Relaxed structures from a DFT study of one Pb atom on free-standing monolayer 1H-WSe2 with two Se vacancies, one in each face and as close as they can be

They can include metastable forms and reference structures, such as a clean host or a free molecule. Learned potentials proposed many of the starting structures, and made any amorphous part.

A slab (PbSe52W27), relaxed in r2SCAN+rVV10:
80
Lattice="14.8463 8.5715 0 -14.8463 8.5715 0 0 0 17" pbc="T T F"
Se -1.596 2.715 6.422
Se 1.595 2.715 6.422
Se 4.941 2.852 6.376
Se -9.908 5.726 6.381
Se -6.591 5.714 6.378
Se -3.276 5.67 6.389
Se -0.001 5.654 6.4
Se 3.275 5.671 6.389
Se 6.588 5.715 6.378
Se 9.905 5.727 6.381
Se -11.593 8.574 6.392
Se -8.244 8.572 6.374
Se -4.927 8.57 6.381
Se -1.639 8.567 6.39
Se 1.637 8.567 6.392
Se 4.924 8.571 6.383
Se 8.241 8.572 6.375
Se 11.59 8.574 6.393
Se -6.587 11.432 6.378
Se 6.584 11.431 6.38
Se 9.903 11.423 6.377
Se -3.269 11.469 6.389
Se -0.001 11.476 6.395
Se 3.266 11.469 6.391
Se -1.581 14.437 6.433
Se 1.578 14.438 6.433
W -3.283 3.752 8.047
W 3.282 3.753 8.047
W -8.245 6.668 8.042
W -4.93 6.653 8.043
W 4.927 6.654 8.044
W 8.243 6.668 8.043
W -9.896 9.525 8.039
W -6.588 9.521 8.039
W -3.284 9.54 8.046
W 3.281 9.541 8.048
W 6.586 9.521 8.041
W 9.893 9.525 8.04
W -8.248 12.378 8.04
W -4.942 12.397 8.047
W 4.939 12.397 8.048
W 8.246 12.378 8.042
W -0.001 3.737 8.072
W -1.639 6.643 8.052
W 1.637 6.642 8.053
W -11.53 6.706 8.068
W 11.527 6.705 8.069
W -13.277 9.321 8.077
W 13.275 9.321 8.077
W -0.001 9.543 8.054
W -1.629 12.451 8.054
W 1.627 12.452 8.054
W -0.001 15.606 8.104
Se -1.626 2.725 9.715
Se 1.625 2.726 9.714
Se -9.884 5.719 9.722
Se -6.59 5.713 9.704
Se -3.285 5.675 9.708
Se -0.001 5.675 9.719
Se 3.283 5.675 9.709
Se 6.587 5.713 9.704
Se 9.881 5.718 9.722
Se -11.548 8.579 9.743
Se -8.24 8.574 9.705
Se -4.933 8.569 9.703
Se -1.645 8.569 9.71
Se 1.642 8.569 9.711
Se 4.93 8.57 9.705
Se 8.238 8.574 9.707
Se 11.545 8.579 9.743
Se -9.895 11.422 9.706
Se -6.592 11.427 9.704
Se 6.59 11.428 9.706
Se 9.894 11.422 9.707
Se -3.279 11.461 9.709
Se -0.001 11.469 9.713
Se 3.276 11.462 9.71
Se -1.615 14.411 9.719
Se 1.613 14.412 9.719
Pb -0.002 0 10.626

A slab (PbSe52W27), relaxed in r2SCAN+rVV10:
80
Lattice="14.8463 8.5715 0 -14.8463 8.5715 0 0 0 17" pbc="T T F"
Se 1.575 2.699 5.738
Se -1.625 2.755 5.706
Se -6.608 5.71 5.686
Se -3.301 5.685 5.684
Se -0.006 5.679 5.676
Se 3.282 5.663 5.685
Se 6.601 5.704 5.688
Se -11.695 8.549 5.679
Se -8.302 8.569 5.688
Se -4.961 8.571 5.685
Se -1.657 8.561 5.681
Se 1.65 8.553 5.682
Se 4.954 8.554 5.686
Se 8.293 8.568 5.687
Se 11.691 8.59 5.702
Se -9.93 11.405 5.691
Se -6.603 11.425 5.683
Se -0.001 11.433 5.674
Se 3.283 11.434 5.676
Se 6.597 11.416 5.683
Se 9.908 11.418 5.689
Se -3.28 11.453 5.676
Se -4.912 14.298 5.681
Se 4.929 14.28 5.675
Se -1.553 14.389 5.69
Se 1.597 14.351 5.665
W -0.036 3.782 7.349
W -1.651 6.646 7.344
W 1.64 6.637 7.346
W 4.937 6.644 7.349
W -8.273 6.658 7.346
W -4.951 6.659 7.348
W 8.272 6.661 7.345
W -6.624 9.517 7.345
W -3.301 9.536 7.341
W -0.003 9.519 7.339
W 3.298 9.521 7.342
W 6.617 9.508 7.346
W -8.259 12.365 7.348
W -4.937 12.389 7.34
W -1.62 12.417 7.336
W 1.63 12.402 7.338
W 4.938 12.376 7.342
W 8.246 12.372 7.349
W 3.265 15.225 7.343
W -3.243 15.26 7.341
W 0.098 15.478 7.334
W -1.41 0.849 7.355
W -3.302 3.788 7.359
W 3.278 3.767 7.358
W -13.45 9.247 7.352
W -9.976 9.506 7.351
W 9.956 9.523 7.351
Se -1.629 2.743 9.001
Se 1.583 2.684 8.967
Se -6.611 5.713 9.009
Se -3.302 5.703 9.016
Se -0.007 5.694 9.014
Se 3.284 5.68 9.017
Se 6.606 5.706 9.006
Se -11.688 8.537 9.019
Se -8.296 8.567 9.006
Se -4.958 8.577 9.003
Se -1.655 8.568 9.001
Se 1.647 8.56 9.002
Se 4.952 8.56 9.004
Se 8.288 8.565 9.008
Se 11.683 8.574 8.999
Se -9.913 11.403 9.013
Se -6.595 11.425 9.004
Se -0.002 11.434 9
Se 3.279 11.436 9.004
Se 6.59 11.417 9.007
Se 9.892 11.415 9.017
Se -3.276 11.456 9.001
Se -4.909 14.294 9.002
Se 4.927 14.277 9.011
Se -1.547 14.388 8.98
Se 1.591 14.351 9.01
Pb 0.053 2.795 11.335

A slab (PbSe52W27), relaxed in r2SCAN+rVV10:
80
Lattice="14.8463 8.5715 0 -14.8463 8.5715 0 0 0 17" pbc="T T F"
Se 3.271 5.949 6.733
Se -8.058 8.432 6.733
Se 1.65 3.071 6.809
Se -6.554 5.624 6.829
Se -3.286 5.637 6.837
Se 6.528 5.692 6.835
Se 9.804 5.661 6.84
Se -0.029 5.751 6.831
Se -11.361 8.465 6.809
Se -4.903 8.51 6.833
Se 8.187 8.535 6.826
Se 11.46 8.471 6.762
Se -1.669 8.564 6.825
Se 4.917 8.642 6.832
Se 1.593 8.656 6.828
Se -6.653 11.38 6.835
Se -3.361 11.395 6.826
Se 6.581 11.416 6.824
Se 9.889 11.352 6.838
Se -0.071 11.461 6.838
Se 3.238 11.479 6.837
Se 4.967 14.243 6.831
Se -1.78 14.262 6.763
Se -1.654 2.71 6.858
Se 4.841 2.795 6.905
Se 1.52 14.357 6.858
Pb 0.734 0.426 8.5
W 2.991 1.726 8.5
W -3.303 3.72 8.5
W 6.555 3.785 8.5
W -0.086 3.857 8.5
W 3.24 4.246 8.5
W -8.176 6.599 8.5
W -4.923 6.598 8.5
W 8.165 6.639 8.5
W 11.464 6.619 8.5
W -1.668 6.664 8.5
W 4.908 6.742 8.5
W 1.626 6.763 8.5
W -9.549 9.256 8.5
W 12.977 9.288 8.5
W 9.847 9.434 8.5
W -6.554 9.453 8.5
W -3.301 9.499 8.5
W 6.574 9.535 8.5
W -0.059 9.56 8.5
W 3.251 9.581 8.5
W -5.014 12.324 8.5
W 8.248 12.313 8.5
W -1.752 12.384 8.5
W 1.569 12.424 8.5
W 4.937 12.367 8.5
W 3.299 15.141 8.5
W -0.314 15.169 8.5
Se -1.654 2.71 10.143
Se 4.841 2.795 10.094
Se 1.521 14.357 10.142
Se 1.65 3.071 10.191
Se -6.554 5.624 10.172
Se -3.286 5.637 10.163
Se 6.528 5.692 10.165
Se 9.804 5.661 10.16
Se -0.028 5.751 10.168
Se -11.361 8.465 10.191
Se -4.903 8.51 10.168
Se 8.187 8.535 10.174
Se 11.459 8.471 10.238
Se -1.669 8.564 10.175
Se 4.917 8.642 10.167
Se 1.593 8.655 10.171
Se -6.653 11.381 10.165
Se -3.361 11.396 10.174
Se 6.581 11.416 10.175
Se 9.889 11.352 10.161
Se -0.071 11.461 10.162
Se 3.238 11.479 10.163
Se 4.967 14.243 10.169
Se -1.78 14.262 10.237
Se 3.271 5.949 10.267
Se -8.058 8.432 10.267
